Relaxed point defects in Ta2NbC2 (C2/c)

Each is one defect in a periodic cell, named by the atoms that it adds and removes. Nearby atoms may have rearranged, and its site needn't be the most stable one. Unless it was free, the lattice is the bulk crystal's, which may come from another functional.

One interstitial N atom (C28NNb14Ta28), relaxed in r2SCAN with the lattice free:
71
Lattice="0.0002 -9.3233 -0.0033 -8.9842 -0.0017 -5.1154 1.1093 4.6581 -10.2051" pbc="T T T"
Ta -5.639 -2.37 -14.023
Ta -5.65 0.664 -14.03
Nb -5.65 3.924 -14.028
C -4.739 -3.921 -12.751
C -4.769 -0.797 -12.751
C -7.47 0.741 -12.751
C -7.502 -5.463 -12.748
Nb -6.59 -3.964 -11.48
Nb -1.136 -3.98 -11.469
Ta -3.863 -2.348 -11.481
Ta -6.59 -0.738 -11.481
Ta -1.135 -0.721 -11.467
Nb -3.874 0.687 -11.47
Ta -1.146 2.314 -11.474
Ta -3.874 3.936 -11.47
Ta -6.647 2.313 -11.442
C -5.701 -5.46 -10.199
C -2.997 -3.923 -10.201
C -8.425 -0.798 -10.206
C -2.968 -0.797 -10.201
C -5.732 0.742 -10.198
C -0.28 0.745 -10.192
C -0.248 3.86 -10.192
Nb -7.553 -5.398 -8.921
Nb -2.097 -5.405 -8.909
Ta -4.826 -3.993 -8.926
Ta 0.619 -3.995 -8.914
Ta -7.546 -2.366 -8.919
Ta -2.107 -2.372 -8.924
Nb -4.829 -0.739 -8.924
Nb 0.619 -0.742 -8.915
Ta -7.56 0.675 -8.935
Ta -2.099 0.665 -8.909
Ta -4.81 2.293 -8.919
Ta 0.623 2.291 -8.937
C -1.217 -3.9 -7.656
C -1.252 -0.824 -7.656
C -3.963 -5.457 -7.647
C -6.643 -3.89 -7.635
C -6.677 -0.814 -7.636
C -3.932 0.743 -7.645
Ta -8.518 -7.006 -6.355
Ta -3.085 -7.007 -6.373
Ta -5.796 -5.379 -6.383
Ta -0.335 -5.389 -6.357
Nb -8.514 -3.972 -6.377
Nb -3.065 -3.975 -6.368
Ta -5.787 -2.342 -6.368
Ta -0.348 -2.348 -6.373
Ta -8.513 -0.719 -6.378
Ta -3.068 -0.722 -6.366
Nb -5.798 0.691 -6.383
Nb -0.341 0.684 -6.37
C -7.646 -8.574 -5.1
C -7.615 -5.46 -5.1
C -2.162 -5.456 -5.094
C -4.927 -3.917 -5.091
C 0.53 -3.916 -5.086
C -4.897 -0.791 -5.091
C -2.193 0.745 -5.093
N 0.545 2.305 -5.086
Ta -4.021 -8.65 -3.822
Ta -1.247 -7.027 -3.849
Nb -4.02 -5.401 -3.822
Ta -1.305 -3.977 -3.811
Ta -4.031 -2.366 -3.811
Nb -1.304 -0.751 -3.812
C -0.425 -5.455 -2.541
C -3.126 -3.917 -2.541
C -3.156 -0.793 -2.54
C -0.393 0.748 -2.543
